Relaxed point defects in Hf3Sn7O20 (Cmmm)

Each is one defect in a periodic cell, named by the atoms that it adds and removes. Nearby atoms may have rearranged, and its site needn't be the most stable one. Unless it was free, the lattice is the bulk crystal's, which may come from another functional.

One O vacancy (Hf12O79Sn28, charge +1, atomic moments summing to 0.7 μB), loosely relaxed in r2SCAN:
119
Lattice="6.7741 -6.7604 0 -6.7741 -6.7604 0 0 0 -16.0465" pbc="T T T"
O -0.002 -11.453 -16.044
O -0.007 -8.829 -16.038
O -3.392 -8.07 -16.039
O -3.392 -5.452 -16.039
O -0.007 -4.693 -16.037
O -0.002 -2.068 -16.044
Hf -3.405 -6.761 -14.452
Hf 3.369 -6.761 -14.456
O 5.442 -6.761 -14.461
O -2.065 -10.135 -14.419
Hf 0.007 -10.139 -14.449
O 2.072 -10.138 -14.432
O -5.47 -6.761 -14.445
O -1.335 -6.761 -14.41
O 1.315 -6.761 -14.447
O -2.065 -3.386 -14.419
Hf 0.007 -3.383 -14.449
O 2.072 -3.384 -14.432
Sn 6.716 -6.761 -12.879
O 0.041 -11.474 -12.806
Sn 3.382 -10.134 -12.82
O 0.006 -8.821 -12.833
O -3.45 -8.071 -12.797
O 3.412 -8.073 -12.829
Sn 0.032 -6.761 -12.837
O -3.449 -5.451 -12.797
O 3.412 -5.449 -12.829
O 0.006 -4.701 -12.833
Sn 3.382 -3.388 -12.82
O 0.041 -2.048 -12.806
O -2.065 -10.116 -11.224
Sn 0.004 -10.122 -11.224
O 2.069 -10.109 -11.223
Sn -3.27 -6.761 -11.226
O -1.267 -6.761 -11.223
O 1.332 -6.761 -11.225
Sn 3.384 -6.761 -11.225
O 5.49 -6.761 -11.231
O -2.065 -3.405 -11.224
Sn 0.004 -3.4 -11.224
O 2.069 -3.413 -11.222
O -3.456 -8.065 -9.651
O -3.456 -5.457 -9.651
O 0.033 -11.46 -9.64
Sn 3.384 -10.131 -9.625
O 0.005 -8.826 -9.619
O 3.417 -8.065 -9.623
Sn 0.035 -6.761 -9.61
Sn 6.73 -6.761 -9.585
O 3.417 -5.457 -9.623
O 0.005 -4.696 -9.619
Sn 3.384 -3.391 -9.625
O 0.033 -2.062 -9.64
O -2.068 -10.131 -8.035
Sn 0.007 -10.139 -8.019
O 2.077 -10.138 -8.025
O -5.474 -6.761 -8.013
Sn -3.407 -6.761 -8.023
O -1.329 -6.761 -8.046
O 1.314 -6.761 -8.011
Sn 3.377 -6.761 -8.012
O 5.45 -6.761 -8.008
O -2.068 -3.391 -8.035
Sn 0.007 -3.383 -8.019
O 2.077 -3.385 -8.025
O -0.004 -11.453 -6.425
Sn -3.382 -10.141 -6.421
O -0.006 -8.825 -6.426
O -3.392 -8.073 -6.429
O 3.387 -8.075 -6.423
Sn -0.023 -6.761 -6.419
O -3.392 -5.45 -6.429
O 3.387 -5.447 -6.424
O -0.006 -4.697 -6.426
Sn -3.382 -3.381 -6.421
O -0.004 -2.069 -6.425
Sn -0.002 -0.001 -6.4
O -2.067 -10.138 -4.821
Sn 0 -10.138 -4.823
O 2.066 -10.144 -4.825
O -5.458 -6.761 -4.815
Sn -3.392 -6.761 -4.823
O -1.329 -6.761 -4.819
O 1.309 -6.761 -4.828
Sn 3.373 -6.761 -4.823
O 5.444 -6.761 -4.82
O -2.067 -3.383 -4.821
Sn 0 -3.385 -4.823
O 2.066 -3.378 -4.825
O -0.004 -11.46 -3.216
Sn 3.384 -10.141 -3.226
O 0.002 -8.819 -3.215
O -3.39 -8.081 -3.216
O 3.376 -8.08 -3.216
Sn 0 -6.761 -3.227
Sn 6.761 -6.761 -3.229
O -3.39 -5.441 -3.217
O 3.376 -5.441 -3.217
O 0.001 -4.703 -3.215
Sn 3.384 -3.381 -3.226
O -0.004 -2.062 -3.216
O -2.069 -10.137 -1.611
Hf 0.002 -10.141 -1.615
O 2.07 -10.144 -1.605
O -5.46 -6.761 -1.623
Hf -3.392 -6.761 -1.62
O -1.326 -6.761 -1.615
O 1.306 -6.761 -1.601
Hf 3.374 -6.761 -1.615
O 5.447 -6.761 -1.616
O -2.069 -3.385 -1.611
Hf 0.002 -3.381 -1.615
O 2.07 -3.378 -1.605
Hf -3.379 -10.143 -0.004
O 3.384 -8.075 -0.001
Hf -0.03 -6.761 -0.008
O 3.384 -5.447 -0.001
Hf -3.379 -3.379 -0.004
Hf 0.001 -0.001 -0.035

One Hf vacancy (Hf11O80Sn28, charge -4), loosely relaxed in r2SCAN:
119
Lattice="6.7741 -6.7604 0 -6.7741 -6.7604 0 0 0 -16.0465" pbc="T T T"
Hf 0.001 -10.24 -14.501
Hf -3.442 -6.761 -14.458
Hf 3.445 -6.761 -14.458
Hf 0.001 -3.281 -14.498
O -2.077 -10.162 -14.423
O 2.08 -10.16 -14.422
O -1.316 -6.76 -14.432
O 1.318 -6.762 -14.432
O -2.077 -3.361 -14.424
O 2.08 -3.359 -14.423
O -5.322 -6.764 -14.198
O 5.325 -6.759 -14.197
Sn -6.772 -6.761 -12.883
Sn 0.002 -6.761 -12.852
O 0.003 -11.438 -12.787
O 0.001 -8.813 -12.82
O -3.294 -8.1 -12.79
O 3.3 -8.099 -12.79
O -3.296 -5.422 -12.79
O 3.297 -5.423 -12.79
O 0.002 -4.709 -12.819
Sn -3.385 -3.381 -12.825
Sn 3.389 -3.381 -12.825
O 0 -2.082 -12.786
O -2.068 -10.161 -11.201
O 2.072 -10.16 -11.2
Sn 0.002 -10.119 -11.245
O -5.449 -6.761 -11.198
Sn -3.387 -6.761 -11.241
O -1.313 -6.76 -11.2
O 1.317 -6.761 -11.2
Sn 3.392 -6.761 -11.24
O 5.453 -6.76 -11.198
O -2.068 -3.363 -11.2
Sn 0.002 -3.403 -11.245
O 2.072 -3.361 -11.2
O 0.003 -11.446 -9.62
Sn -3.385 -10.141 -9.627
O 0.002 -8.831 -9.61
O -3.376 -8.073 -9.613
O 3.381 -8.073 -9.613
Sn -6.772 -6.761 -9.641
Sn 0.002 -6.761 -9.631
O -3.377 -5.449 -9.613
O 3.38 -5.449 -9.613
O 0.003 -4.69 -9.61
Sn -3.384 -3.381 -9.627
O 0.002 -2.076 -9.62
Sn 0.002 -10.152 -8.025
O -2.072 -10.144 -8.025
O 2.077 -10.144 -8.026
O -5.46 -6.761 -8.026
Sn -3.386 -6.761 -8.025
O -1.311 -6.761 -8.026
O 1.315 -6.761 -8.026
Sn 3.391 -6.761 -8.026
O 5.465 -6.76 -8.026
O -2.072 -3.378 -8.025
Sn 0.002 -3.369 -8.025
O 2.077 -3.377 -8.026
O 0.003 -11.446 -6.431
Sn -3.385 -10.141 -6.424
O 0.002 -8.831 -6.441
O -3.376 -8.073 -6.438
O 3.381 -8.073 -6.438
Sn -6.771 -6.761 -6.411
Sn 0.002 -6.761 -6.421
O -3.377 -5.449 -6.438
O 3.38 -5.449 -6.439
O 0.002 -4.691 -6.441
Sn -3.385 -3.381 -6.424
O 0.002 -2.075 -6.432
O -2.068 -10.161 -4.851
O 2.071 -10.159 -4.851
O -5.449 -6.761 -4.854
O -1.313 -6.761 -4.852
O 1.317 -6.762 -4.851
O 5.453 -6.76 -4.854
O -2.068 -3.362 -4.852
O 2.072 -3.36 -4.852
Sn 0.002 -10.119 -4.807
Sn -3.388 -6.761 -4.81
Sn 3.392 -6.761 -4.811
Sn 0.002 -3.403 -4.807
O 0.002 -11.438 -3.264
O -3.294 -8.1 -3.261
O 3.3 -8.099 -3.262
O -3.296 -5.422 -3.262
O 3.298 -5.422 -3.262
O 0 -2.083 -3.265
O 0.001 -8.814 -3.231
Sn 0.002 -6.761 -3.199
O 0.002 -4.709 -3.233
Sn -3.385 -3.381 -3.228
Sn 3.388 -3.381 -3.228
Sn 0.002 -0.001 -3.168
O -5.322 -6.763 -1.854
O 5.325 -6.759 -1.854
O -2.078 -10.163 -1.629
Hf 0.001 -10.241 -1.55
O 2.08 -10.161 -1.63
Hf -3.442 -6.761 -1.593
O -1.316 -6.759 -1.619
O 1.319 -6.761 -1.619
Hf 3.444 -6.76 -1.593
O -2.078 -3.361 -1.629
O 2.08 -3.359 -1.629
Hf 0.001 -3.282 -1.554
O 0.003 -11.397 -0.002
O 0 -8.821 -0.003
O -3.354 -8.086 -0.003
O 3.359 -8.086 -0.003
Hf 0.002 -6.76 -0.003
O -3.357 -5.435 -0.002
O 3.357 -5.436 -0.002
O 0.002 -4.698 -0.002
Hf -3.387 -3.38 -0.003
Hf 3.388 -3.381 -0.003
O -0.001 -2.127 -0.003

One Hf vacancy (Hf11O80Sn28, charge -3, atomic moments summing to 0.8 μB), loosely relaxed in r2SCAN:
119
Lattice="6.7741 -6.7604 0 -6.7741 -6.7604 0 0 0 -16.0465" pbc="T T T"
Hf 0.001 -10.229 -14.495
Hf -3.425 -6.761 -14.454
Hf 3.428 -6.761 -14.453
Hf 0.001 -3.292 -14.496
O -2.077 -10.158 -14.427
O 2.08 -10.156 -14.426
O -1.315 -6.761 -14.433
O 1.317 -6.762 -14.433
O -2.078 -3.364 -14.426
O 2.08 -3.364 -14.426
O -5.333 -6.763 -14.207
O 5.335 -6.759 -14.205
Sn 0.001 0 -12.861
O 0.003 -11.442 -12.795
O 0.001 -8.814 -12.822
O -3.308 -8.096 -12.799
O 3.312 -8.096 -12.798
Sn 0.002 -6.761 -12.845
O -3.309 -5.426 -12.799
O 3.311 -5.426 -12.798
O 0.002 -4.707 -12.823
Sn -3.385 -3.381 -12.822
Sn 3.389 -3.381 -12.822
O 0.001 -2.08 -12.795
O -2.068 -10.16 -11.207
O 2.072 -10.158 -11.207
Sn 0.002 -10.118 -11.24
O -5.448 -6.761 -11.2
Sn -3.386 -6.761 -11.233
O -1.314 -6.76 -11.205
O 1.318 -6.761 -11.205
Sn 3.391 -6.761 -11.233
O 5.452 -6.76 -11.2
O -2.068 -3.363 -11.207
Sn 0.002 -3.404 -11.24
O 2.072 -3.362 -11.207
O 0.003 -11.447 -9.623
Sn -3.385 -10.141 -9.625
O 0.002 -8.83 -9.612
O -3.377 -8.074 -9.615
O 3.381 -8.074 -9.615
Sn -6.772 -6.761 -9.635
Sn 0.002 -6.761 -9.628
O -3.377 -5.448 -9.616
O 3.381 -5.448 -9.615
O 0.003 -4.692 -9.612
Sn -3.385 -3.381 -9.625
O 0.002 -2.075 -9.623
Sn 0.002 -10.152 -8.025
O -2.071 -10.144 -8.025
O 2.076 -10.144 -8.025
O -5.458 -6.761 -8.025
Sn -3.385 -6.761 -8.026
O -1.312 -6.761 -8.026
O 1.316 -6.761 -8.025
Sn 3.39 -6.761 -8.026
O 5.463 -6.76 -8.025
O -2.071 -3.378 -8.025
Sn 0.002 -3.37 -8.025
O 2.076 -3.378 -8.025
O 0.002 -11.447 -6.428
Sn -3.385 -10.141 -6.426
O 0.002 -8.83 -6.439
O -3.377 -8.074 -6.436
O 3.381 -8.074 -6.436
Sn -6.772 -6.761 -6.415
Sn 0.002 -6.761 -6.423
O -3.377 -5.448 -6.436
O 3.381 -5.448 -6.436
O 0.002 -4.692 -6.439
Sn -3.385 -3.381 -6.425
O 0.002 -2.075 -6.428
O -5.448 -6.762 -4.851
O 5.452 -6.761 -4.851
O -2.068 -10.159 -4.845
O 2.072 -10.158 -4.845
Sn 0.002 -10.118 -4.811
Sn -3.387 -6.761 -4.819
O -1.314 -6.761 -4.846
O 1.318 -6.761 -4.846
Sn 3.391 -6.761 -4.819
O -2.068 -3.363 -4.845
Sn 0.002 -3.403 -4.812
O 2.072 -3.362 -4.845
O 0.002 -11.442 -3.256
O -3.308 -8.096 -3.253
O 3.312 -8.096 -3.253
O -3.309 -5.426 -3.253
O 3.311 -5.426 -3.253
O 0 -2.08 -3.256
Sn -3.385 -10.141 -3.231
O 0.001 -8.814 -3.229
Sn -6.772 -6.761 -3.19
Sn 0.002 -6.761 -3.207
O 0.002 -4.707 -3.229
Sn -3.385 -3.381 -3.231
O -5.333 -6.762 -1.845
O 5.336 -6.76 -1.844
O -2.078 -10.159 -1.626
Hf 0.001 -10.229 -1.557
O 2.08 -10.157 -1.627
Hf -3.425 -6.761 -1.598
O -1.315 -6.76 -1.619
O 1.318 -6.761 -1.618
Hf 3.428 -6.761 -1.598
O -2.078 -3.365 -1.626
O 2.08 -3.364 -1.627
Hf 0.001 -3.293 -1.556
O 0.003 -11.398 -0.002
O 0 -8.82 -0.003
O -3.362 -8.081 -0.003
O 3.366 -8.081 -0.003
Hf 0.001 -6.761 -0.003
O -3.364 -5.44 -0.002
O 3.365 -5.441 -0.003
O 0.002 -4.702 -0.002
Hf -3.386 -3.381 -0.003
Hf 3.388 -3.381 -0.003
O 0 -2.122 -0.003

One Sn vacancy (Hf12O80Sn27, charge -4), loosely relaxed in r2SCAN:
119
Lattice="6.7741 -6.7604 0 -6.7741 -6.7604 0 0 0 -16.0465" pbc="T T T"
Hf 0 -6.76 -16.03
Hf -3.388 -3.38 -16.034
Hf 3.387 -3.38 -16.034
Hf -6.772 -6.76 -15.935
O -5.324 -6.767 -14.678
O 5.323 -6.758 -14.679
O -1.314 -6.76 -14.471
O 1.313 -6.762 -14.47
Hf 0 -10.252 -14.365
O -2.08 -10.166 -14.446
O 2.081 -10.162 -14.446
Hf -3.424 -6.761 -14.413
Hf 3.422 -6.761 -14.412
O -2.08 -3.357 -14.447
O 2.08 -3.354 -14.446
Hf 0 -3.266 -14.365
O 0.002 -11.367 -12.813
O -0.002 -8.779 -12.834
O -3.325 -8.093 -12.831
O 3.329 -8.093 -12.83
Sn -0.001 -6.76 -12.846
O -3.328 -5.428 -12.832
O 3.325 -5.427 -12.831
O 0.001 -4.741 -12.835
Sn -3.387 -3.38 -12.815
Sn 3.387 -3.38 -12.815
O -0.003 -2.152 -12.812
Sn 0 -10.176 -11.242
O -2.078 -10.14 -11.202
O 2.079 -10.137 -11.202
Sn -3.409 -6.76 -11.213
O -1.327 -6.759 -11.216
O 1.326 -6.761 -11.216
Sn 3.408 -6.76 -11.213
O -2.079 -3.384 -11.202
O 2.079 -3.381 -11.202
Sn 0 -3.346 -11.243
O -5.345 -6.761 -11.107
O 5.344 -6.753 -11.106
Sn 0 0 -9.77
O 0.002 -11.432 -9.595
O -0.001 -8.827 -9.62
O -3.296 -8.092 -9.575
O 3.299 -8.092 -9.575
Sn 0 -6.76 -9.636
O -3.298 -5.429 -9.574
O 3.294 -5.429 -9.574
O 0.001 -4.693 -9.62
Sn -3.387 -3.38 -9.617
Sn 3.387 -3.38 -9.617
O -0.002 -2.088 -9.597
O -2.071 -10.16 -7.999
O 2.071 -10.158 -7.999
Sn 0 -10.143 -8.03
O -5.464 -6.761 -8.026
Sn -3.405 -6.761 -8.025
O -1.312 -6.76 -8.006
O 1.311 -6.762 -8.006
Sn 3.404 -6.76 -8.024
O 5.464 -6.76 -8.026
O -2.071 -3.362 -7.999
Sn 0 -3.377 -8.03
O 2.071 -3.359 -7.999
Sn 0 0.001 -6.454
O 0 -11.449 -6.417
O -0.001 -8.834 -6.418
O -3.379 -8.072 -6.412
O 3.379 -8.072 -6.412
Sn 0 -6.76 -6.426
O -3.38 -5.448 -6.412
O 3.378 -5.448 -6.412
O 0 -4.686 -6.418
Sn -3.387 -3.38 -6.419
Sn 3.387 -3.38 -6.419
O -0.001 -2.071 -6.417
O -2.071 -10.144 -4.826
Sn 0 -10.149 -4.814
O 2.071 -10.144 -4.826
O -5.459 -6.76 -4.837
Sn -3.392 -6.76 -4.814
O -1.318 -6.76 -4.833
O 1.318 -6.76 -4.832
Sn 3.392 -6.76 -4.814
O 5.459 -6.76 -4.837
O -2.071 -3.376 -4.826
Sn 0 -3.371 -4.815
O 2.071 -3.376 -4.826
O 0 -11.452 -3.231
O -0.001 -8.822 -3.237
O -3.372 -8.083 -3.234
O 3.372 -8.083 -3.234
Sn 0 -6.76 -3.222
O -3.372 -5.437 -3.234
O 3.371 -5.437 -3.234
O 0 -4.699 -3.238
Sn -3.387 -3.38 -3.218
Sn 3.387 -3.38 -3.218
O -0.001 -2.068 -3.232
Sn 0 0 -3.212
O -5.44 -6.761 -1.666
O 1.32 -6.76 -1.65
O 5.44 -6.76 -1.664
O -2.068 -10.162 -1.633
O 2.068 -10.16 -1.633
Hf 0 -10.122 -1.567
Hf -3.403 -6.76 -1.577
O -1.32 -6.759 -1.65
Hf 3.403 -6.76 -1.578
O -2.069 -3.361 -1.633
Hf 0 -3.399 -1.568
O 2.068 -3.359 -1.633
O 0.003 -11.439 -0.033
O -0.001 -8.823 -0.021
O -3.303 -8.09 -0.039
O 3.305 -8.089 -0.038
O -3.307 -5.431 -0.038
O 3.303 -5.431 -0.038
O 0.001 -4.697 -0.02
O -0.002 -2.082 -0.035

One Sn vacancy (Hf12O80Sn27, charge -3, atomic moments summing to 0.8 μB), loosely relaxed in r2SCAN:
119
Lattice="6.7741 -6.7604 0 -6.7741 -6.7604 0 0 0 -16.0465" pbc="T T T"
Hf 0 -6.76 -16.033
Hf -3.387 -3.38 -16.04
Hf 3.386 -3.38 -16.04
Hf 0 0 -15.94
O -5.331 -6.766 -14.665
O 5.331 -6.759 -14.665
O -1.316 -6.76 -14.464
O 1.316 -6.761 -14.464
Hf 0 -10.251 -14.38
O -2.078 -10.171 -14.435
O 2.078 -10.169 -14.435
Hf -3.426 -6.761 -14.426
Hf 3.426 -6.76 -14.426
O -2.078 -3.35 -14.435
Hf 0 -3.267 -14.38
O 2.078 -3.348 -14.435
Sn -0.001 -6.76 -12.857
O 0.001 -11.385 -12.794
O -0.001 -8.784 -12.838
O -3.338 -8.088 -12.82
O 3.34 -8.088 -12.82
O -3.341 -5.432 -12.821
O 3.338 -5.432 -12.82
O 0.001 -4.735 -12.838
Sn -3.387 -3.38 -12.815
Sn 3.387 -3.38 -12.815
O -0.001 -2.135 -12.793
O -2.077 -10.137 -11.203
Sn 0 -10.149 -11.242
O 2.077 -10.135 -11.203
Sn -3.375 -6.76 -11.22
O -1.314 -6.759 -11.216
O 1.314 -6.761 -11.216
Sn 3.374 -6.76 -11.22
O -2.077 -3.386 -11.203
Sn 0 -3.372 -11.242
O 2.077 -3.384 -11.203
O -5.367 -6.76 -11.128
O 5.366 -6.757 -11.127
Sn 0.001 0 -9.711
O 0.001 -11.444 -9.611
O -0.001 -8.829 -9.617
O -3.327 -8.083 -9.592
O 3.329 -8.083 -9.592
Sn -0.001 -6.76 -9.63
O -3.329 -5.437 -9.592
O 3.327 -5.437 -9.592
O 0.001 -4.691 -9.617
Sn -3.387 -3.38 -9.619
Sn 3.387 -3.38 -9.619
O -0.001 -2.077 -9.612
O -2.072 -10.158 -8.01
O 2.072 -10.156 -8.01
Sn 0 -10.145 -8.027
O -5.462 -6.761 -8.026
Sn -3.399 -6.761 -8.022
O -1.313 -6.76 -8.013
O 1.313 -6.761 -8.013
Sn 3.399 -6.76 -8.021
O 5.463 -6.76 -8.026
O -2.072 -3.364 -8.01
Sn 0 -3.375 -8.027
O 2.072 -3.363 -8.01
O 0 -11.451 -6.422
O -0.001 -8.834 -6.423
O -3.381 -8.072 -6.418
O 3.382 -8.072 -6.418
Sn 0 -6.76 -6.424
O -3.382 -5.448 -6.419
O 3.381 -5.448 -6.418
O 0 -4.686 -6.423
Sn -3.387 -3.38 -6.419
Sn 3.387 -3.38 -6.419
O -0.001 -2.069 -6.423
Sn 0 0 -6.44
O -2.071 -10.145 -4.829
Sn 0 -10.149 -4.814
O 2.07 -10.144 -4.829
O -5.458 -6.761 -4.834
Sn -3.39 -6.76 -4.813
O -1.318 -6.76 -4.834
O 1.318 -6.76 -4.834
Sn 3.39 -6.76 -4.813
O 5.458 -6.76 -4.835
O -2.071 -3.376 -4.829
Sn 0 -3.372 -4.814
O 2.07 -3.376 -4.829
O 0 -11.451 -3.229
O -0.001 -8.82 -3.236
O -3.371 -8.083 -3.232
O 3.371 -8.083 -3.232
Sn 0 -6.76 -3.221
O -3.372 -5.437 -3.233
O 3.37 -5.437 -3.233
O 0 -4.7 -3.236
Sn -3.387 -3.38 -3.219
Sn 3.387 -3.38 -3.219
O -0.001 -2.069 -3.229
Sn 0 0 -3.206
O -5.44 -6.76 -1.659
O 5.439 -6.759 -1.659
O -2.069 -10.161 -1.628
O 2.069 -10.159 -1.628
Hf 0 -10.119 -1.572
Hf -3.402 -6.76 -1.581
O -1.319 -6.759 -1.644
O 1.318 -6.76 -1.644
Hf 3.402 -6.76 -1.581
O -2.069 -3.362 -1.628
Hf -0.001 -3.402 -1.573
O 2.069 -3.36 -1.628
O 0.002 -11.439 -0.029
O -0.001 -8.828 -0.007
O -3.306 -8.09 -0.032
O 3.308 -8.09 -0.032
O -3.309 -5.43 -0.031
O 3.306 -5.43 -0.031
O 0.001 -4.692 -0.006
O -0.002 -2.081 -0.031

One interstitial O atom (Hf12O81Sn28, charge -2), loosely relaxed in r2SCAN:
121
Lattice="6.7741 -6.7604 0 -6.7741 -6.7604 0 0 0 -16.0465" pbc="T T T"
Hf -0.002 -10.027 -14.452
O -5.488 -6.751 -14.479
Hf -3.394 -6.85 -14.496
O -1.302 -6.748 -14.476
Hf 3.379 -6.721 -14.51
Hf -0.018 -3.269 -14.452
O -2.08 -10.15 -14.432
O 2.064 -10.122 -14.426
O -2.082 -3.369 -14.422
O 2.062 -3.389 -14.435
O 1.301 -6.955 -14.276
O 5.458 -6.94 -14.275
O 3.374 -5.437 -12.851
O 0.006 -11.448 -12.849
Sn 3.376 -10.144 -12.831
O -0.081 -8.83 -12.765
O -3.395 -8.086 -12.806
O 3.382 -8.084 -12.832
Sn -6.719 -6.754 -12.822
Sn -0.069 -6.756 -12.821
O -3.4 -5.458 -12.843
O -0.017 -4.689 -12.849
Sn 3.376 -3.379 -12.832
O 0.056 -2.069 -12.767
Sn 3.377 -6.774 -11.26
O -2.086 -10.171 -11.213
Sn -0.018 -10.179 -11.228
O 2.056 -10.156 -11.216
O 1.296 -6.755 -11.215
O -5.452 -6.747 -11.193
Sn -3.399 -6.741 -11.231
O -1.344 -6.741 -11.195
O 5.458 -6.749 -11.216
O -2.078 -3.402 -11.216
Sn -0.004 -3.419 -11.229
O 2.063 -3.405 -11.214
O -0.009 -11.471 -9.609
Sn 3.375 -10.145 -9.627
O -0.017 -8.85 -9.623
O -3.396 -8.082 -9.628
O 3.379 -8.08 -9.63
Sn -0.001 -6.783 -9.625
O -3.4 -5.452 -9.606
O 3.374 -5.468 -9.626
O -0.008 -4.711 -9.609
Sn 3.375 -3.398 -9.627
O -0.01 -2.089 -9.623
Sn -0.023 -0.023 -9.624
O -2.087 -10.155 -8.024
Sn -0.013 -10.15 -8.024
O 2.06 -10.137 -8.024
O -5.477 -6.786 -8.024
Sn -3.4 -6.783 -8.024
O -1.321 -6.782 -8.024
O 1.308 -6.787 -8.024
Sn 3.374 -6.775 -8.024
O 5.442 -6.783 -8.024
O -2.085 -3.381 -8.024
Sn -0.014 -3.389 -8.024
O 2.061 -3.391 -8.024
O -0.01 -11.471 -6.438
Sn 3.374 -10.145 -6.421
O -0.017 -8.849 -6.425
O -3.396 -8.082 -6.419
O 3.378 -8.08 -6.417
Sn -0.001 -6.783 -6.423
O -3.4 -5.452 -6.442
O 3.374 -5.468 -6.422
O -0.009 -4.711 -6.439
Sn 3.375 -3.398 -6.42
O -0.009 -2.089 -6.425
Sn -0.023 -0.022 -6.423
O -5.453 -6.746 -4.855
O -1.344 -6.742 -4.853
O -2.086 -10.17 -4.834
Sn -0.018 -10.178 -4.82
O 2.055 -10.156 -4.832
O 1.296 -6.754 -4.833
Sn 3.376 -6.774 -4.787
Sn -3.399 -6.741 -4.817
O 5.457 -6.749 -4.831
O -2.079 -3.401 -4.832
Sn -0.005 -3.419 -4.819
O 2.063 -3.406 -4.833
O -0.079 -8.83 -3.282
O 0.058 -2.069 -3.282
O 0.005 -11.448 -3.199
Sn 3.375 -10.144 -3.217
O -3.396 -8.086 -3.242
O 3.38 -8.084 -3.216
Sn -6.719 -6.754 -3.226
Sn -0.07 -6.755 -3.227
O -3.4 -5.457 -3.205
O 3.375 -5.437 -3.197
O -0.018 -4.689 -3.199
Sn 3.376 -3.379 -3.216
O 1.301 -6.951 -1.772
O 5.457 -6.942 -1.773
O -2.08 -10.15 -1.615
O 2.064 -10.123 -1.622
Hf -0.002 -10.028 -1.596
O -5.488 -6.751 -1.569
Hf -3.394 -6.849 -1.553
O -1.302 -6.748 -1.572
O -2.082 -3.368 -1.626
O 2.062 -3.389 -1.613
Hf -0.018 -3.268 -1.596
Hf 3.38 -6.721 -1.539
O 0.11 -11.356 0
O 0.03 -8.751 -0.001
O -3.392 -8.176 -0.001
O 3.388 -8.112 -0.001
Hf 0.272 -6.6 -0.001
Hf 6.486 -6.602 -0.001
O 2.265 -5.619 0
O 4.487 -5.614 -0.001
O -3.394 -5.482 -0.001
O -0.127 -4.595 -0.001
Hf 3.376 -3.723 -0.001
Hf -3.396 -3.423 -0.001
O -0.053 -1.992 -0.001

One interstitial O atom (Hf12O81Sn28, charge -1, atomic moments summing to 0.9 μB), loosely relaxed in r2SCAN:
121
Lattice="6.7741 -6.7604 0 -6.7741 -6.7604 0 0 0 -16.0465" pbc="T T T"
O -5.478 -6.769 -14.474
Hf -3.395 -6.811 -14.473
O -1.313 -6.77 -14.475
Hf 3.379 -6.715 -14.474
O -2.08 -10.113 -14.417
Hf -0.008 -10.09 -14.44
O 2.06 -10.134 -14.435
O -2.076 -3.373 -14.433
O 2.064 -3.351 -14.418
Hf -0.007 -3.329 -14.44
O 1.292 -6.909 -14.325
O 5.466 -6.911 -14.324
O -0.003 -11.469 -12.843
Sn -3.397 -10.122 -12.816
Sn 3.377 -10.138 -12.833
O -0.053 -8.842 -12.787
O -3.396 -8.07 -12.808
O 3.378 -8.073 -12.843
Sn -6.739 -6.775 -12.816
Sn -0.054 -6.774 -12.817
O -3.396 -5.449 -12.844
O 3.378 -5.427 -12.844
O -0.016 -4.708 -12.844
O 0.034 -2.082 -12.786
O -2.082 -10.16 -11.212
Sn -0.015 -10.177 -11.223
O 2.057 -10.155 -11.225
O -5.457 -6.754 -11.203
O -1.339 -6.755 -11.205
O 1.3 -6.762 -11.219
Sn 3.375 -6.77 -11.246
O 5.451 -6.763 -11.22
Sn -3.399 -6.741 -11.223
O -2.081 -3.394 -11.223
Sn -0.009 -3.417 -11.223
O 2.059 -3.401 -11.214
O -0.01 -11.474 -9.613
Sn 3.374 -10.144 -9.626
O -0.011 -8.85 -9.624
O -3.399 -8.081 -9.627
O 3.375 -8.08 -9.63
Sn -0.003 -6.784 -9.622
O -3.398 -5.451 -9.61
O 3.376 -5.464 -9.625
O -0.014 -4.714 -9.613
Sn 3.374 -3.394 -9.623
O -0.011 -2.09 -9.624
Sn -0.022 -0.024 -9.622
O -2.085 -10.153 -8.024
Sn -0.012 -10.154 -8.024
O 2.06 -10.142 -8.024
O -5.476 -6.783 -8.024
Sn -3.4 -6.78 -8.024
O -1.323 -6.784 -8.024
O 1.307 -6.782 -8.024
Sn 3.374 -6.773 -8.024
O 5.442 -6.783 -8.024
O -2.086 -3.381 -8.024
Sn -0.015 -3.393 -8.024
O 2.059 -3.393 -8.024
O -0.01 -11.474 -6.434
Sn 3.374 -10.144 -6.422
O -0.012 -8.85 -6.424
O -3.399 -8.081 -6.42
O 3.375 -8.08 -6.418
Sn -0.003 -6.784 -6.425
O -3.398 -5.45 -6.438
O 3.376 -5.464 -6.423
O -0.014 -4.714 -6.434
Sn 3.374 -3.394 -6.425
O -0.011 -2.089 -6.424
Sn -0.022 -0.024 -6.426
O -2.082 -10.16 -4.835
Sn -0.015 -10.177 -4.825
O 2.057 -10.154 -4.823
O -5.457 -6.754 -4.845
O -1.34 -6.754 -4.843
O 1.3 -6.762 -4.829
Sn 3.375 -6.77 -4.802
O 5.452 -6.763 -4.828
Sn -3.399 -6.741 -4.825
O -2.081 -3.393 -4.825
Sn -0.009 -3.417 -4.825
O 2.059 -3.401 -4.834
O -0.053 -8.841 -3.261
O 0.035 -2.082 -3.262
O -0.003 -11.469 -3.205
Sn -3.397 -10.122 -3.232
Sn 3.377 -10.137 -3.215
O -3.396 -8.07 -3.24
O 3.377 -8.073 -3.205
Sn -6.739 -6.775 -3.231
Sn -0.054 -6.773 -3.231
O -3.396 -5.449 -3.204
O 3.378 -5.427 -3.204
O -0.016 -4.708 -3.204
O 1.292 -6.908 -1.723
O 5.466 -6.911 -1.724
O -2.08 -10.112 -1.631
Hf -0.008 -10.089 -1.608
O 2.06 -10.133 -1.613
O -5.478 -6.769 -1.574
Hf -3.395 -6.811 -1.575
O -1.313 -6.769 -1.573
Hf 3.379 -6.714 -1.574
O -2.076 -3.373 -1.614
O 2.064 -3.352 -1.629
Hf -0.008 -3.329 -1.608
O 0.027 -11.422 -0.001
O 0.012 -8.807 -0.001
O -3.394 -8.146 -0.001
O 3.379 -8.074 -0.001
Hf 0.153 -6.706 -0.001
Hf 6.604 -6.705 -0.001
O -3.394 -5.465 -0.001
O 2.401 -5.515 0.001
O 4.362 -5.518 -0.002
O -0.04 -4.661 -0.001
Hf 3.38 -3.532 -0.001
Hf -3.394 -3.393 -0.001
O -0.027 -2.046 -0.001
